Relaxed surfaces of Zr6RhTe2 (P-62m)

Miller indices refer to the conventional cell with roughly a = 7.9 Å, c = 3.7 Å. A slab's termination, or an adsorbate's site, needn't be the most stable one. Unless it was free, the lattice is the bulk crystal's, which may come from another functional.

A (0001) slab (3 Rh, 6 Te and 18 Zr atoms), relaxed in r2SCAN with the first 9 atoms held:
27
Lattice="7.8292 0 0 -3.9146 6.7803 0 0 0 24.2062" pbc="T T F"
Zr 1.928 0 11.182
Zr -0.964 1.67 11.182
Te 3.915 2.26 11.182
Te 0 4.52 11.182
Zr 2.951 5.111 11.182
Rh 0 0 13.024
Zr 4.633 0 13.024
Zr 1.598 2.768 13.024
Zr -2.316 4.012 13.024
Te 3.915 2.26 7.302
Te 0 4.52 7.302
Zr 1.927 0 7.728
Zr -0.964 1.669 7.728
Zr 2.951 5.111 7.728
Zr 4.589 0 9.321
Zr 1.62 2.806 9.321
Zr -2.294 3.974 9.321
Rh 0 0 9.386
Zr 1.952 0 14.794
Zr -0.976 1.691 14.794
Zr 2.939 5.09 14.794
Te 3.915 2.26 14.992
Te 0 4.52 14.992
Zr 4.931 0 16.531
Zr 1.449 2.51 16.531
Zr -2.465 4.27 16.531
Rh 0 0 16.594

A (0001) slab (3 Rh, 6 Te and 18 Zr atoms), relaxed in r2SCAN with the first 14 atoms held:
27
Lattice="7.8292 0 0 -3.9146 6.7803 0 0 0 24.2062" pbc="T T F"
Te 3.915 2.26 6.052
Te 0 4.52 6.052
Zr 1.927 0 6.478
Zr -0.964 1.669 6.478
Zr 2.951 5.111 6.478
Rh 0 0 8.136
Zr 4.589 0 8.071
Zr 1.62 2.806 8.071
Zr -2.294 3.974 8.071
Zr 1.928 0 9.932
Zr -0.964 1.67 9.932
Te 3.915 2.26 9.932
Te 0 4.52 9.932
Zr 2.951 5.111 9.932
Rh 0 0 11.664
Zr 4.63 0 11.817
Zr 1.6 2.771 11.817
Zr -2.315 4.009 11.817
Zr 1.94 0 13.525
Zr -0.97 1.68 13.525
Zr 2.944 5.1 13.525
Te 3.915 2.26 13.764
Te 0 4.52 13.764
Rh 0 0 15.347
Zr 4.955 0 15.281
Zr 1.437 2.489 15.281
Zr -2.478 4.291 15.281

A (0001) slab (3 Rh, 6 Te and 18 Zr atoms), relaxed in r2SCAN with the first 13 atoms held:
27
Lattice="7.8292 0 0 -3.9146 6.7803 0 0 0 24.2062" pbc="T T F"
Rh 0 0 6.363
Zr 4.931 0 6.425
Zr 1.449 2.51 6.425
Zr -2.465 4.27 6.425
Te 3.915 2.26 7.964
Te 0 4.52 7.964
Zr 1.952 0 8.163
Zr -0.976 1.691 8.163
Zr 2.939 5.09 8.163
Rh 0 0 9.932
Zr 4.633 0 9.932
Zr 1.598 2.768 9.932
Zr -2.316 4.012 9.932
Zr 1.958 0 11.759
Zr -0.979 1.696 11.759
Te 3.915 2.26 11.757
Te 0 4.52 11.757
Zr 2.935 5.084 11.759
Rh 0 0 13.524
Zr 4.589 0 13.621
Zr 1.62 2.806 13.621
Zr -2.295 3.974 13.621
Zr 1.919 0 15.2
Zr -0.959 1.662 15.2
Zr 2.955 5.119 15.2
Te 3.915 2.26 15.639
Te 0 4.52 15.639

A (0001) slab with H added as an adsorbate (1 H, 3 Rh, 6 Te and 18 Zr atoms), relaxed in r2SCAN with the first 13 atoms held:
28
Lattice="7.8292 0 0 -3.9146 6.7803 0 0 0 24.2062" pbc="T T F"
Rh 0 0 6.363
Zr 4.931 0 6.425
Zr 1.449 2.51 6.425
Zr -2.465 4.27 6.425
Te 3.915 2.26 7.964
Te 0 4.52 7.964
Zr 1.952 0 8.163
Zr -0.976 1.691 8.163
Zr 2.939 5.09 8.163
Rh 0 0 9.932
Zr 4.633 0 9.932
Zr 1.598 2.768 9.932
Zr -2.316 4.012 9.932
Zr 1.964 0 11.755
Zr 6.852 1.675 11.775
Te 3.915 2.282 11.755
Te 0 4.498 11.755
Zr 2.937 5.105 11.775
Rh 0.013 0 13.574
Zr 4.587 0 13.57
Zr 1.622 2.8 13.612
Zr -2.293 3.98 13.612
Zr 2.034 0 15.136
Zr 6.85 1.579 15.329
Zr 2.935 5.202 15.329
Te 3.905 2.326 15.619
Te -0.01 4.454 15.619
H 6.404 0 16.487

A (0001) slab with H added as an adsorbate (1 H, 3 Rh, 6 Te and 18 Zr atoms), relaxed in r2SCAN with the first 13 atoms held:
28
Lattice="7.8292 0 0 -3.9146 6.7803 0 0 0 24.2062" pbc="T T F"
Rh 0 0 6.363
Zr 4.931 0 6.425
Zr 1.449 2.51 6.425
Zr -2.465 4.27 6.425
Te 3.915 2.26 7.964
Te 0 4.52 7.964
Zr 1.952 0 8.163
Zr -0.976 1.691 8.163
Zr 2.939 5.09 8.163
Rh 0 0 9.932
Zr 4.633 0 9.932
Zr 1.598 2.768 9.932
Zr -2.316 4.012 9.932
Zr 1.968 0 11.736
Zr -0.984 1.704 11.736
Zr 2.931 5.076 11.736
Te 3.915 2.26 11.764
Te 0 4.52 11.764
Rh 0 0 13.454
Zr 1.6 2.768 13.623
Zr -2.317 4.013 13.623
Zr 0.718 6.779 13.623
Zr 1.87 0.001 15.228
Zr -0.934 1.618 15.232
Zr 2.978 5.162 15.228
Te 3.916 2.26 15.645
Te -0.001 4.519 15.645
H -0.001 0.002 16.384

A (0001) slab with H added as an adsorbate (1 H, 3 Rh, 6 Te and 18 Zr atoms), relaxed in r2SCAN with the first 14 atoms held:
28
Lattice="7.8292 0 0 -3.9146 6.7803 0 0 0 24.2062" pbc="T T F"
Te 3.915 2.26 6.052
Te 0 4.52 6.052
Zr 1.927 0 6.478
Zr -0.964 1.669 6.478
Zr 2.951 5.111 6.478
Rh 0 0 8.136
Zr 4.589 0 8.071
Zr 1.62 2.806 8.071
Zr -2.294 3.974 8.071
Zr 1.928 0 9.932
Zr -0.964 1.67 9.932
Te 3.915 2.26 9.932
Te 0 4.52 9.932
Zr 2.951 5.111 9.932
Rh 0 0 11.705
Zr 4.633 0.091 11.819
Zr 1.679 2.722 11.819
Zr 5.435 3.964 11.818
Te 0.001 4.519 13.394
Zr 1.92 0.013 13.606
Zr 6.86 1.652 13.609
Zr 2.969 5.11 13.606
Te 3.917 2.258 14.022
Zr 1.223 2.85 15.336
Zr -2.056 4.299 15.337
Zr 0.839 6.41 15.336
Rh -3.91 6.774 15.413
H 0.001 4.516 16.207
